Relaxed crystal structures

Ho3N2 (P-3m1), relaxed in r2SCAN+D4:
{"group": "P-3m1", "cell": {"a": 3.446, "c": 8.592}, "sites": [["Ho", "1a", 0, 0, 0], ["Ho", "2d", "1/3", "2/3", 0.3124], ["N", "2d", "1/3", "2/3", 0.8315]]}

Li2ZrN2 (P-3m1), relaxed in r2SCAN+D4:
{"group": "P-3m1", "cell": {"a": 3.272, "c": 5.406}, "sites": [["Zr", "1a", 0, 0, 0], ["Li", "2d", "1/3", "2/3", 0.6152], ["N", "2d", "1/3", "2/3", 0.2237]]}

PtTh2N2 (P-3m1), relaxed in r2SCAN+D4:
{"group": "P-3m1", "cell": {"a": 4.007, "c": 7.015}, "sites": [["Pt", "1a", 0, 0, 0], ["Th", "2d", "1/3", "2/3", 0.2899], ["N", "2d", "1/3", "2/3", 0.6273]]}

Th4N5 (R3m), no spin, relaxed in r2SCAN+D4:
{"group": "R3m", "cell": {"a": 7.667, "c": 27.521}, "sites": [["Th", "3a", 0, 0, 0], ["Th", "9b", 0.5012, 0.4988, -0.0012], ["Th", "3a", 0, 0, 0.2286], ["Th", "9b", 0.4998, 0.5002, 0.2192], ["Th", "3a", 0, 0, 0.775], ["Th", "9b", 0.5028, 0.4972, 0.7752], ["N", "9b", 0.499, 0.501, 0.1307], ["N", "3a", 0, 0, 0.8641], ["N", "9b", 0.4922, 0.5078, 0.861], ["N", "3a", 0, 0, 0.3782], ["N", "9b", 0.4969, 0.5031, 0.3764], ["N", "3a", 0, 0, 0.6171], ["N", "9b", 0.5009, 0.4991, 0.6191]]}

Li2HfN2 (P-3m1), relaxed in r2SCAN+D4:
{"group": "P-3m1", "cell": {"a": 3.237, "c": 5.401}, "sites": [["Hf", "1a", 0, 0, 0], ["Li", "2d", "1/3", "2/3", 0.6159], ["N", "2d", "1/3", "2/3", 0.2223]]}

ThSi2N2 (P-3m1), relaxed in r2SCAN+D4:
{"group": "P-3m1", "cell": {"a": 3.84, "c": 6.488}, "sites": [["Th", "1a", 0, 0, 0], ["Si", "2d", "1/3", "2/3", 0.4313], ["N", "2d", "1/3", "2/3", 0.1616]]}

Ho2YbN2 (P-3m1), relaxed in r2SCAN+D4:
{"group": "P-3m1", "cell": {"a": 3.458, "c": 8.602}, "sites": [["Yb", "1a", 0, 0, 0], ["Ho", "2d", "1/3", "2/3", 0.31], ["N", "2d", "1/3", "2/3", 0.8263]]}

Li2TiN2 (P-3m1), relaxed in r2SCAN+D4:
{"group": "P-3m1", "cell": {"a": 3.057, "c": 5.338}, "sites": [["Ti", "1a", 0, 0, 0], ["Li", "2d", "1/3", "2/3", 0.6285], ["N", "2d", "1/3", "2/3", 0.213]]}

Li2ThN2 (P-3m1), relaxed in r2SCAN+D4:
{"group": "P-3m1", "cell": {"a": 3.681, "c": 5.494}, "sites": [["Th", "1a", 0, 0, 0], ["Li", "2d", "1/3", "2/3", 0.5941], ["N", "2d", "1/3", "2/3", 0.2296]]}

Li2UN2 (P-3m1), relaxed in r2SCAN+D4:
{"group": "P-3m1", "cell": {"a": 3.469, "c": 5.524}, "sites": [["U", "1a", 0, 0, 0], ["Li", "2d", "1/3", "2/3", 0.6045], ["N", "2d", "1/3", "2/3", 0.2303]]}
